Relaxed structures from a DFT study of an O vacancy near the interface of GeO2 on Ge(001)

They can include metastable forms and reference structures, such as a clean host or a free molecule. Learned potentials proposed many of the starting structures, and made any amorphous part.

A reaction's end (Ge124H6O62), relaxed in r2SCAN:
192
Lattice="11.3532 0 0 0 11.3532 0 0.4811 -0.3806 28.5721" pbc="T T T"
O 4.99 4.848 0.119
H 4.339 9.305 0.061
O 5.782 0.564 0.571
O 3.156 2.828 0.831
O 8.58 8.235 0.789
H 11.143 5.421 1.002
Ge 7.201 1.359 1.312
Ge 2.029 7.434 1.289
Ge 9.763 9.479 1.319
Ge 1.975 1.649 1.467
Ge 4.275 4.032 1.52
Ge 10.18 4.359 1.532
Ge 3.86 9.175 1.489
Ge 7.451 7.12 1.655
Ge 0.197 8.4 2.661
Ge 3.06 11.181 2.725
Ge 8.6 11.191 2.656
Ge 0.18 2.756 2.766
Ge 5.916 2.789 2.83
Ge 2.942 5.638 2.757
Ge 5.735 8.362 2.859
Ge 8.744 5.603 3.024
Ge 10.07 1.267 4.095
Ge 4.497 1.26 4.169
Ge 1.552 4.202 4.204
Ge 1.524 9.88 4.157
Ge 7.187 9.863 4.18
Ge 7.263 4.172 4.314
Ge 4.399 6.913 4.281
Ge 10.218 7.051 4.27
Ge 3.026 2.73 5.54
Ge 8.71 2.696 5.607
Ge 2.964 8.427 5.588
Ge 8.681 8.462 5.575
Ge 0.116 11.259 5.596
Ge 5.819 5.55 5.713
Ge 0.203 5.591 5.693
Ge 5.86 11.262 5.671
Ge 1.578 1.335 6.973
Ge 10.106 4.144 7.038
Ge 7.277 7.03 7.015
Ge 4.405 9.827 7.025
Ge 7.292 1.318 7.068
Ge 4.402 4.107 7.071
Ge 1.61 7.011 7.082
Ge 10.072 9.851 7.051
Ge 2.986 -0.085 8.408
Ge 0.19 2.736 8.44
Ge 8.675 5.589 8.419
Ge 5.848 8.425 8.445
Ge 8.686 -0.092 8.499
Ge 5.854 2.722 8.473
Ge 3.017 5.571 8.485
Ge 0.149 8.417 8.459
Ge 1.593 9.844 9.841
Ge 4.406 1.306 9.861
Ge 10.136 1.33 9.884
Ge 1.586 4.145 9.891
Ge 7.27 4.187 9.851
Ge 4.459 6.995 9.882
Ge 10.076 6.987 9.874
Ge 7.246 9.84 9.898
Ge 0.2 -0.113 11.282
Ge 5.797 -0.102 11.298
Ge 3.026 2.733 11.307
Ge 8.716 2.798 11.25
Ge 5.858 5.566 11.305
Ge 11.498 5.561 11.281
Ge 3.029 8.443 11.257
Ge 8.664 8.41 11.308
Ge 7.236 1.403 12.594
Ge 1.597 7.002 12.62
Ge 1.629 1.277 12.715
Ge 4.439 4.162 12.743
Ge 7.238 6.991 12.742
Ge 10.129 9.828 12.691
Ge 10.109 4.162 12.757
Ge 4.396 9.841 12.764
Ge 8.651 -0.015 13.939
Ge 11.57 2.682 14.105
Ge 2.969 5.608 14.081
Ge 11.589 8.381 14.09
Ge 3.006 -0.099 14.244
Ge 5.884 2.741 14.15
Ge 8.69 5.621 14.165
Ge 5.784 8.39 14.172
Ge 7.314 9.886 15.352
Ge 10.086 1.261 15.453
Ge 1.627 4.131 15.49
Ge 4.54 1.271 15.625
Ge 7.274 4.202 15.587
Ge 4.251 7.034 15.624
Ge 10.194 6.988 15.556
Ge 1.549 9.792 15.649
Ge 9.164 8.947 16.6
Ge 8.975 2.939 16.816
Ge 10.939 10.741 16.771
Ge 6.018 -0.191 16.943
Ge 3.352 3.028 16.87
Ge 11.38 5.309 16.895
Ge 5.625 5.484 16.89
Ge 2.916 8.464 17.246
O 10.136 4.14 17.369
O 4.496 4.246 17.496
H 6.903 0.678 17.836
H 0.654 5.727 18.204
O 6.309 6.453 18.215
O 8.34 8.733 18.165
O 2.63 2.374 18.349
O 11.243 -0.057 18.44
O 8.518 2.187 18.361
Ge 4.646 9.757 18.4
O 1.978 7.67 18.598
O 3.744 11.001 19.299
O 10.584 7.417 19.427
O 6.716 3.926 19.542
Ge 9.121 8.377 19.688
O 5.417 8.761 19.659
Ge 8.228 3.057 19.845
Ge 6.277 7.244 19.78
Ge 0.818 8.159 19.848
Ge 2.619 2.974 19.985
Ge 11.293 10.41 19.958
O 1.058 3.704 20.221
O 3.797 4.237 20.224
O 9.574 4.082 20.259
O 9.646 9.889 20.415
O 7.862 7.505 20.504
Ge 5.461 4.419 20.689
Ge 3.911 0.243 20.928
O 5.589 6.139 20.966
O 0.602 0.205 21.07
O 2.919 1.665 21.099
O 7.992 1.917 21.14
Ge 11 3.814 21.236
O 5.577 0.655 21.277
O 1.225 7.534 21.452
O 3.436 10.27 21.951
Ge 6.516 1.898 22.073
O 5.791 3.494 22.136
O 11.054 5.207 22.246
O 10.779 2.467 22.305
Ge 11.426 0.879 22.589
O 5.644 8.43 22.572
Ge 0.437 6.676 22.77
O 10.181 -0.157 23.194
Ge 4.399 9.524 23.199
O 10.408 7.492 23.534
O 1.383 0.92 23.741
O 6.944 1.544 23.711
O 3.402 2.88 23.675
O 7.673 6.415 23.683
Ge 6.094 7.19 23.758
O 1.694 6.286 23.931
O 4.654 6.159 23.97
H 3.909 3.593 24.082
O 3.215 8.656 24.143
O 5.032 10.846 24.151
Ge 6.58 0.112 24.63
Ge 2.094 2.245 24.63
Ge 9.212 6.707 24.578
Ge 3.181 6.964 24.574
O 7.948 10.379 24.559
Ge 9.569 -0.298 24.829
O 0.887 3.492 24.823
O 9.99 5.235 25.125
O 6.03 8.252 25.165
H 9.57 0.998 25.614
O 10.443 9.756 25.588
Ge 11.214 4.305 25.964
O 8.727 7.627 26.001
O 2.763 1.587 26.106
O 6.457 0.676 26.284
O 3.101 6.73 26.308
Ge 7.091 8.015 26.518
O 1.679 10.226 26.459
O 10.374 3.008 26.805
O 0.459 7.738 26.926
Ge 11.525 9.457 26.896
Ge 2.651 0.164 27.096
O 0.876 5.096 27.163
O 6.39 6.607 27.273
Ge 1.733 6.625 27.427
O 4.203 10.774 27.426
O 6.913 9.455 27.495
Ge 5.943 10.939 27.539
O 8.102 4.343 27.665
Ge 9.347 3.223 28.22
Ge 6.941 5.419 28.441
O 10.819 9.929 28.432
O 8.604 1.645 28.522
O 1.789 0.604 28.553

A reaction's end (Ge124H8O62), relaxed in HSE06:
194
Lattice="11.3532 0 0 0 11.3532 0 0.4811 -0.3806 28.5721" pbc="T T T"
H 4.304 9.328 0.073
O 5.001 4.836 0.154
O 5.792 0.557 0.566
O 8.579 8.24 0.824
O 3.15 2.827 0.868
H 11.155 5.425 1.027
Ge 7.192 1.348 1.329
Ge 2.023 7.423 1.296
Ge 9.762 9.478 1.341
Ge 1.968 1.645 1.478
Ge 4.271 4.025 1.542
Ge 10.184 4.363 1.542
Ge 3.847 9.171 1.507
Ge 7.452 7.116 1.667
Ge 0.191 8.39 2.671
Ge 3.046 11.175 2.741
Ge 8.594 11.187 2.672
Ge 0.173 2.75 2.773
Ge 5.906 2.775 2.845
Ge 2.936 5.635 2.767
Ge 5.729 8.355 2.865
Ge 8.74 5.597 3.036
Ge 10.063 1.263 4.102
Ge 4.486 1.252 4.181
Ge 1.545 4.197 4.209
Ge 1.514 9.872 4.165
Ge 7.178 9.857 4.186
Ge 7.256 4.164 4.321
Ge 4.391 6.911 4.287
Ge 10.214 7.045 4.28
Ge 3.019 2.727 5.543
Ge 8.706 2.692 5.61
Ge 2.957 8.424 5.59
Ge 8.674 8.459 5.577
Ge 0.106 11.254 5.6
Ge 5.812 5.545 5.715
Ge 0.198 5.585 5.698
Ge 5.853 11.255 5.677
Ge 1.569 1.332 6.971
Ge 10.1 4.14 7.039
Ge 7.27 7.027 7.013
Ge 4.396 9.822 7.027
Ge 7.286 1.314 7.068
Ge 4.394 4.104 7.071
Ge 1.605 7.009 7.083
Ge 10.062 9.847 7.053
Ge 2.978 -0.086 8.403
Ge 0.183 2.733 8.438
Ge 8.669 5.589 8.414
Ge 5.841 8.42 8.442
Ge 8.679 -0.095 8.499
Ge 5.848 2.719 8.469
Ge 3.011 5.568 8.483
Ge 11.494 8.415 8.455
Ge 7.262 4.189 9.842
Ge 1.584 9.843 9.833
Ge 4.398 1.304 9.852
Ge 10.128 1.329 9.88
Ge 1.579 4.143 9.885
Ge 4.451 6.992 9.878
Ge 10.069 6.985 9.868
Ge 7.238 9.835 9.892
Ge 8.709 2.803 11.239
Ge 3.02 8.443 11.248
Ge 0.194 -0.114 11.273
Ge 5.787 -0.107 11.284
Ge 3.022 2.733 11.297
Ge 5.85 5.563 11.297
Ge 11.493 5.562 11.271
Ge 8.656 8.406 11.3
Ge 7.222 1.407 12.569
Ge 1.592 7.002 12.613
Ge 1.626 1.276 12.701
Ge 4.43 4.161 12.736
Ge 10.105 4.166 12.743
Ge 7.23 6.987 12.73
Ge 10.124 9.825 12.677
Ge 4.386 9.841 12.751
Ge 8.645 -0.006 13.902
Ge 5.87 2.73 14.132
Ge 11.572 2.69 14.083
Ge 2.965 5.611 14.076
Ge 11.579 8.38 14.079
Ge 2.999 -0.098 14.23
Ge 8.684 5.619 14.151
Ge 5.773 8.387 14.152
Ge 7.304 9.898 15.306
Ge 10.082 1.267 15.41
Ge 1.619 4.135 15.483
Ge 10.18 6.994 15.545
Ge 4.527 1.268 15.617
Ge 7.267 4.187 15.556
Ge 4.249 7.039 15.618
Ge 1.544 9.793 15.629
Ge 9.154 8.973 16.556
Ge 10.935 10.758 16.734
Ge 8.972 2.928 16.785
Ge 6.019 -0.197 16.916
Ge 3.342 3.03 16.865
Ge 11.363 5.313 16.88
Ge 5.633 5.472 16.857
Ge 2.908 8.475 17.232
O 10.111 4.149 17.318
O 4.499 4.244 17.454
H 6.906 0.674 17.807
O 8.305 8.819 18.113
H 0.635 5.724 18.195
O 6.375 6.392 18.181
O 8.546 2.152 18.322
O 11.232 -0.024 18.395
O 2.624 2.402 18.352
Ge 4.663 9.741 18.378
O 1.962 7.704 18.586
O 10.554 7.516 19.27
O 3.808 10.986 19.305
O 6.776 3.86 19.526
Ge 9.102 8.453 19.618
O 5.427 8.694 19.59
Ge 6.327 7.21 19.724
Ge 8.286 3 19.817
Ge 0.765 8.214 19.783
Ge 11.28 10.468 19.921
Ge 2.668 2.968 19.996
O 9.646 4.004 20.213
O 3.882 4.197 20.204
O 1.137 3.72 20.308
O 7.893 7.537 20.442
O 9.635 9.942 20.368
Ge 5.539 4.375 20.667
Ge 3.974 0.227 20.927
O 5.712 6.087 20.925
O 0.583 0.25 21.045
O 2.983 1.645 21.08
O 8.05 1.881 21.125
Ge 11.033 3.806 21.249
O 5.631 0.642 21.28
H 3.788 6.976 21.439
O 1.007 7.646 21.433
H 3.112 7.282 21.456
O 3.497 10.265 21.953
Ge 6.583 1.872 22.067
O 5.863 3.463 22.115
O 11.021 5.228 22.213
O 10.809 2.478 22.335
Ge 11.453 0.887 22.59
O 5.676 8.406 22.603
Ge 11.721 6.702 22.757
O 10.25 -0.177 23.217
Ge 4.435 9.51 23.208
O 10.358 7.47 23.577
O 1.424 0.953 23.718
O 6.988 1.529 23.707
O 3.42 2.925 23.705
O 7.65 6.367 23.73
Ge 6.088 7.162 23.787
O 1.68 6.337 23.854
O 4.637 6.152 23.983
H 3.913 3.641 24.116
O 5.083 10.829 24.145
O 3.252 8.66 24.161
Ge 3.158 6.966 24.549
Ge 6.615 0.109 24.633
Ge 2.117 2.261 24.636
Ge 9.184 6.667 24.614
O 7.981 10.386 24.555
Ge 9.599 -0.308 24.834
O 0.909 3.495 24.866
O 9.987 5.209 25.145
O 6.032 8.223 25.186
H 9.601 1.001 25.599
O 10.432 9.756 25.643
Ge 11.207 4.287 25.987
O 8.703 7.589 26.03
O 2.772 1.583 26.103
O 6.477 0.655 26.286
O 3.051 6.696 26.273
Ge 7.078 7.994 26.544
O 1.668 10.249 26.473
O 10.369 2.996 26.827
Ge 11.533 9.467 26.93
O 0.478 7.758 26.979
Ge 2.659 0.171 27.1
O 0.838 5.107 27.186
O 6.38 6.599 27.31
Ge 1.728 6.613 27.434
O 4.21 10.787 27.419
O 6.89 9.441 27.498
Ge 5.946 10.933 27.541
O 8.1 4.33 27.697
Ge 9.346 3.215 28.239
Ge 6.94 5.406 28.46
O 10.841 9.929 28.47
O 1.808 0.613 28.555
O 8.615 1.646 28.569

A reaction's end (Ge124H8O62), relaxed in HSE06:
194
Lattice="11.3532 0 0 0 11.3532 0 0.4811 -0.3806 28.5721" pbc="T T T"
O 5.019 4.87 0.138
H 4.371 9.287 0.074
O 5.831 0.552 0.589
O 8.585 8.247 0.819
O 3.18 2.844 0.85
H 11.179 5.446 1.06
Ge 7.229 1.373 1.325
Ge 2.035 7.444 1.278
Ge 9.77 9.49 1.315
Ge 1.975 1.671 1.43
Ge 4.295 4.048 1.526
Ge 10.206 4.369 1.537
Ge 3.872 9.172 1.499
Ge 7.462 7.124 1.669
Ge 0.203 8.404 2.656
Ge 3.053 11.188 2.698
Ge 8.619 11.198 2.667
Ge 0.193 2.753 2.767
Ge 5.926 2.792 2.836
Ge 2.949 5.647 2.753
Ge 5.744 8.358 2.875
Ge 8.75 5.596 3.03
Ge 10.091 1.262 4.105
Ge 4.496 1.257 4.158
Ge 1.566 4.202 4.203
Ge 1.535 9.88 4.151
Ge 7.201 9.863 4.184
Ge 7.274 4.165 4.326
Ge 4.406 6.908 4.289
Ge 10.229 7.048 4.268
Ge 3.036 2.725 5.541
Ge 8.725 2.687 5.613
Ge 2.972 8.424 5.588
Ge 8.693 8.456 5.578
Ge 0.131 11.248 5.605
Ge 5.826 5.54 5.722
Ge 0.213 5.586 5.693
Ge 5.862 11.258 5.665
Ge 1.592 1.327 6.98
Ge 10.12 4.134 7.042
Ge 7.29 7.02 7.019
Ge 4.417 9.817 7.026
Ge 7.301 1.304 7.07
Ge 4.412 4.094 7.08
Ge 1.623 7.003 7.085
Ge 10.085 9.837 7.06
Ge 3.002 -0.097 8.412
Ge 0.198 2.723 8.448
Ge 8.687 5.576 8.424
Ge 5.859 8.41 8.448
Ge 8.693 -0.108 8.507
Ge 5.865 2.704 8.48
Ge 3.023 5.556 8.493
Ge 0.163 8.403 8.468
Ge 1.607 9.834 9.848
Ge 4.423 1.283 9.872
Ge 10.144 1.313 9.894
Ge 1.595 4.125 9.904
Ge 7.282 4.17 9.855
Ge 4.467 6.98 9.887
Ge 10.096 6.963 9.881
Ge 7.258 9.815 9.908
Ge 0.213 -0.129 11.294
Ge 5.812 -0.13 11.312
Ge 3.029 2.699 11.315
Ge 8.724 2.781 11.261
Ge 5.862 5.541 11.305
Ge 11.51 5.539 11.302
Ge 3.039 8.431 11.267
Ge 8.686 8.382 11.311
Ge 7.254 1.374 12.607
Ge 1.61 6.993 12.636
Ge 1.635 1.252 12.748
Ge 4.438 4.129 12.739
Ge 7.26 6.955 12.731
Ge 10.152 9.798 12.698
Ge 10.123 4.13 12.778
Ge 4.4 9.824 12.785
Ge 8.695 -0.035 13.943
Ge 5.862 2.689 14.143
Ge 2.981 5.584 14.08
Ge 0.246 8.361 14.121
Ge 5.822 8.363 14.146
Ge 11.584 2.662 14.15
Ge 8.689 5.578 14.173
Ge 2.995 -0.136 14.289
Ge 7.338 9.869 15.324
Ge 10.137 1.19 15.501
Ge 1.633 4.142 15.526
Ge 7.275 4.116 15.562
Ge 4.335 6.975 15.582
Ge 10.187 6.957 15.561
Ge 4.519 1.256 15.662
Ge 1.572 9.729 15.723
Ge 9.178 8.929 16.583
Ge 8.951 2.845 16.81
Ge 3.338 3.04 16.92
Ge 11.332 5.273 16.929
Ge 5.67 5.409 16.873
Ge 10.964 10.678 16.891
Ge 6.019 11.113 16.915
Ge 2.992 8.308 17.208
O 10.081 4.086 17.297
O 4.497 4.246 17.53
H 6.895 0.601 17.842
O 6.456 6.357 18.148
O 8.345 8.727 18.135
H 0.469 5.653 18.306
O 8.505 2.106 18.367
O 2.502 2.47 18.368
O 2.063 7.315 18.425
Ge 4.698 9.663 18.366
O 11.243 -0.222 18.591
O 10.772 7.939 19.332
O 3.884 10.96 19.263
O 6.667 3.791 19.541
H 1.696 9.546 19.546
O 5.537 8.673 19.577
Ge 6.412 7.169 19.695
Ge 1.142 8.148 19.715
Ge 9.142 8.525 19.669
Ge 8.203 2.977 19.841
Ge 2.53 2.926 20.047
O 9.523 4.044 20.189
O 3.793 4.088 20.33
Ge 10.838 10.909 20.284
O 1.043 3.719 20.437
O 8.002 7.437 20.413
O 9.28 10.089 20.429
Ge 5.461 4.373 20.686
Ge 3.911 0.208 20.889
O 5.637 6.096 20.852
O 10.906 1.153 20.983
O 2.704 1.457 20.976
H 0.479 10.123 21.115
O 7.986 1.911 21.2
O 5.503 0.783 21.281
Ge 10.891 4.011 21.26
O 1.311 7.717 21.415
O 10.917 5.643 21.798
O 3.483 10.225 21.91
Ge 6.504 1.934 22.12
O 5.854 3.554 22.18
O 5.661 8.398 22.576
Ge 11.002 1.395 22.721
O 10.638 3.095 22.728
Ge 0.456 6.828 22.668
Ge 4.404 9.478 23.18
O 9.882 0.269 23.38
O 3.355 2.821 23.531
O 1.128 1.126 23.617
O 10.473 7.592 23.562
O 7.717 6.452 23.682
O 6.88 1.536 23.753
O 1.71 6.267 23.753
Ge 6.112 7.169 23.763
H 3.908 3.517 23.899
O 4.671 6.136 23.944
O 3.223 8.605 24.114
O 5.011 10.8 24.141
Ge 3.166 6.907 24.504
Ge 2.067 2.262 24.554
Ge 9.261 6.768 24.556
Ge 6.515 0.11 24.667
O 7.891 10.388 24.685
Ge 9.46 -0.212 25.009
O 1.078 3.625 24.977
O 10.067 5.297 25.064
O 6.026 8.215 25.168
O 10.522 9.872 25.533
O 2.799 1.46 25.918
H 9.393 0.948 25.976
Ge 11.225 4.355 25.979
O 8.748 7.684 25.971
O 3.022 6.64 26.225
O 6.36 0.69 26.306
Ge 7.11 8.031 26.504
O 1.719 10.186 26.523
O 10.355 3.046 26.762
O 0.459 7.767 26.894
Ge 11.526 9.476 26.881
Ge 2.658 0.177 27.07
O 0.766 5.163 27.251
O 6.449 6.62 27.273
Ge 1.713 6.645 27.411
O 6.892 9.466 27.474
O 4.185 10.813 27.524
Ge 5.926 10.944 27.575
O 8.126 4.356 27.69
Ge 9.377 3.239 28.214
Ge 6.965 5.433 28.447
O 10.798 9.925 28.409
O 1.785 0.744 28.471
O 8.637 1.671 28.549

A reaction's end (Ge124H6O62), relaxed in HSE06:
192
Lattice="11.3532 0 0 0 11.3532 0 0.4811 -0.3806 28.5721" pbc="T T T"
H 4.316 9.323 0.076
O 4.992 4.866 0.155
O 5.802 0.545 0.566
O 8.583 8.249 0.822
O 3.154 2.836 0.867
H 11.158 5.427 1.021
Ge 7.196 1.349 1.326
Ge 2.022 7.429 1.301
Ge 9.767 9.485 1.344
Ge 1.972 1.655 1.478
Ge 4.273 4.038 1.54
Ge 10.186 4.367 1.542
Ge 3.85 9.176 1.508
Ge 7.453 7.126 1.663
Ge 0.194 8.397 2.676
Ge 3.049 11.182 2.74
Ge 8.597 11.193 2.676
Ge 0.176 2.756 2.776
Ge 5.91 2.782 2.839
Ge 2.937 5.641 2.772
Ge 5.732 8.361 2.868
Ge 8.74 5.604 3.032
Ge 10.068 1.268 4.106
Ge 4.49 1.259 4.179
Ge 1.547 4.202 4.213
Ge 1.518 9.878 4.168
Ge 7.182 9.862 4.19
Ge 7.26 4.169 4.319
Ge 4.395 6.916 4.291
Ge 10.215 7.049 4.281
Ge 3.022 2.731 5.545
Ge 8.708 2.697 5.613
Ge 2.961 8.429 5.594
Ge 8.677 8.462 5.581
Ge 0.111 11.258 5.605
Ge 5.815 5.548 5.717
Ge 0.199 5.59 5.701
Ge 5.855 11.261 5.678
Ge 1.574 1.336 6.976
Ge 10.102 4.144 7.044
Ge 7.274 7.029 7.017
Ge 4.4 9.828 7.031
Ge 7.288 1.319 7.071
Ge 4.398 4.107 7.075
Ge 1.607 7.013 7.086
Ge 10.066 9.85 7.057
Ge 2.982 -0.083 8.41
Ge 0.187 2.736 8.441
Ge 8.671 5.591 8.421
Ge 5.846 8.424 8.445
Ge 8.682 -0.091 8.502
Ge 5.85 2.722 8.475
Ge 3.013 5.572 8.486
Ge 0.144 8.417 8.46
Ge 7.266 4.189 9.85
Ge 1.588 9.845 9.839
Ge 4.401 1.307 9.862
Ge 10.132 1.331 9.884
Ge 1.582 4.146 9.89
Ge 4.455 6.995 9.879
Ge 10.072 6.988 9.875
Ge 7.241 9.839 9.897
Ge 8.713 2.8 11.246
Ge 0.195 -0.113 11.279
Ge 5.793 -0.104 11.294
Ge 3.022 2.735 11.306
Ge 5.853 5.567 11.301
Ge 11.494 5.562 11.278
Ge 3.026 8.444 11.252
Ge 8.66 8.412 11.307
Ge 7.233 1.403 12.585
Ge 1.596 7.003 12.613
Ge 1.624 1.277 12.71
Ge 4.435 4.164 12.74
Ge 7.232 6.992 12.735
Ge 10.126 9.829 12.689
Ge 10.106 4.162 12.752
Ge 4.391 9.841 12.758
Ge 8.649 -0.011 13.932
Ge 5.88 2.738 14.137
Ge 11.566 2.683 14.099
Ge 2.965 5.612 14.076
Ge 11.588 8.383 14.08
Ge 3.001 -0.098 14.234
Ge 8.685 5.621 14.152
Ge 5.777 8.389 14.163
Ge 7.309 9.889 15.337
Ge 10.081 1.266 15.448
Ge 1.621 4.133 15.482
Ge 10.19 6.99 15.538
Ge 4.534 1.272 15.61
Ge 7.269 4.199 15.568
Ge 4.247 7.039 15.618
Ge 1.545 9.794 15.637
Ge 9.165 8.952 16.577
Ge 8.967 2.944 16.809
Ge 10.937 10.743 16.758
Ge 6.015 -0.187 16.928
Ge 3.348 3.027 16.856
Ge 11.37 5.312 16.88
Ge 5.624 5.479 16.868
Ge 2.911 8.472 17.235
O 10.12 4.153 17.34
O 4.497 4.242 17.459
H 6.902 0.684 17.817
O 8.355 8.74 18.143
H 0.649 5.738 18.186
O 6.328 6.427 18.191
O 2.634 2.375 18.334
O 11.241 -0.083 18.432
O 8.507 2.199 18.351
Ge 4.648 9.759 18.386
O 1.968 7.689 18.582
O 3.774 10.993 19.311
O 10.58 7.426 19.402
O 6.729 3.925 19.553
O 5.429 8.738 19.607
Ge 6.284 7.228 19.744
Ge 9.118 8.376 19.666
Ge 8.233 3.053 19.841
Ge 0.808 8.155 19.833
Ge 2.626 2.958 19.971
Ge 11.286 10.401 19.954
O 1.069 3.681 20.22
O 3.814 4.206 20.204
O 9.59 4.056 20.253
O 9.643 9.877 20.403
O 7.862 7.497 20.466
Ge 5.465 4.416 20.678
Ge 3.931 0.238 20.933
O 5.581 6.135 20.924
O 0.602 0.177 21.075
O 2.93 1.65 21.077
O 7.99 1.925 21.139
Ge 11.012 3.797 21.228
O 5.581 0.676 21.289
O 1.196 7.53 21.436
O 3.47 10.272 21.962
Ge 6.523 1.912 22.078
O 5.8 3.503 22.125
O 11.088 5.183 22.237
O 10.793 2.445 22.285
Ge 11.451 0.87 22.588
O 5.641 8.41 22.58
Ge 0.432 6.666 22.757
O 10.236 -0.174 23.225
Ge 4.417 9.518 23.21
O 10.395 7.455 23.523
O 1.411 0.952 23.725
O 6.934 1.564 23.716
O 3.406 2.923 23.698
O 7.662 6.393 23.682
Ge 6.088 7.17 23.756
O 1.696 6.31 23.91
O 4.644 6.154 23.975
H 3.908 3.635 24.105
O 3.24 8.653 24.158
O 5.068 10.83 24.152
Ge 6.594 0.131 24.634
Ge 2.106 2.262 24.637
Ge 9.2 6.682 24.568
Ge 3.177 6.964 24.574
O 7.965 10.415 24.552
Ge 9.586 -0.291 24.841
O 0.891 3.489 24.859
O 9.984 5.224 25.131
O 6.036 8.226 25.158
H 9.592 1.019 25.604
O 10.419 9.774 25.652
Ge 11.203 4.301 25.977
O 8.713 7.611 25.978
O 2.773 1.591 26.102
O 6.461 0.668 26.29
O 3.078 6.713 26.301
Ge 7.089 8.002 26.51
O 1.664 10.265 26.467
O 10.363 3.014 26.823
Ge 11.532 9.477 26.928
O 0.487 7.77 26.966
Ge 2.658 0.181 27.101
O 0.843 5.119 27.17
O 6.404 6.601 27.279
Ge 1.731 6.624 27.437
O 4.206 10.79 27.427
O 6.891 9.443 27.474
Ge 5.944 10.933 27.538
O 8.092 4.327 27.705
Ge 9.347 3.219 28.24
Ge 6.94 5.421 28.452
O 10.851 9.933 28.474
O 1.808 0.625 28.555
O 8.622 1.647 28.567
